Relaxed point defects in Mo2Ta4Hf26C19N13 (P4/mmm)

Each is one defect in a periodic cell, named by the atoms that it adds and removes. Nearby atoms may have rearranged, and its site needn't be the most stable one. Unless it was free, the lattice is the bulk crystal's, which may come from another functional.

One N vacancy (C19Hf26Mo2N12Ta4), relaxed in r2SCAN:
63
Lattice="9.1076 0 0 0 9.1076 0 0 0 9.1367" pbc="T T T"
Ta 2.41 0 0
C 4.554 0 0
Ta 6.698 0 0
C 2.241 2.241 0
C 6.866 2.241 0
Hf 4.554 2.29 0
Ta 0 2.41 0
C 0 4.554 0
Hf 2.29 4.554 0
C 4.554 4.554 0
Hf 6.817 4.554 0
Ta 0 6.698 0
Hf 4.554 6.817 0
C 2.241 6.866 0
C 6.866 6.866 0
Hf 2.204 2.204 2.222
Hf 6.904 2.204 2.222
Hf 2.204 6.904 2.222
Hf 6.904 6.904 2.222
C 2.274 0 2.265
Hf 4.554 0 2.299
C 6.833 0 2.265
C 0 2.274 2.265
N 4.554 2.304 2.309
Hf 0 4.554 2.299
N 2.304 4.554 2.309
Hf 4.554 4.554 2.283
N 6.804 4.554 2.309
C 0 6.833 2.265
N 4.554 6.804 2.309
Mo 0 0 2.511
C 0 0 4.568
Hf 2.293 0 4.568
C 4.554 0 4.568
Hf 6.814 0 4.568
Hf 0 2.293 4.568
N 2.287 2.287 4.568
Hf 4.554 2.289 4.568
N 6.821 2.287 4.568
C 0 4.554 4.568
Hf 2.289 4.554 4.568
C 4.554 4.554 4.568
Hf 6.819 4.554 4.568
Hf 0 6.814 4.568
N 2.287 6.821 4.568
Hf 4.554 6.819 4.568
N 6.821 6.821 4.568
Mo 0 0 6.625
Hf 4.554 0 6.838
N 4.554 2.304 6.827
Hf 0 4.554 6.838
N 2.304 4.554 6.827
N 6.804 4.554 6.827
N 4.554 6.804 6.827
C 2.274 0 6.872
C 6.833 0 6.872
Hf 2.204 2.204 6.915
Hf 6.904 2.204 6.915
C 0 2.274 6.872
Hf 4.554 4.554 6.854
C 0 6.833 6.872
Hf 2.204 6.904 6.915
Hf 6.904 6.904 6.915
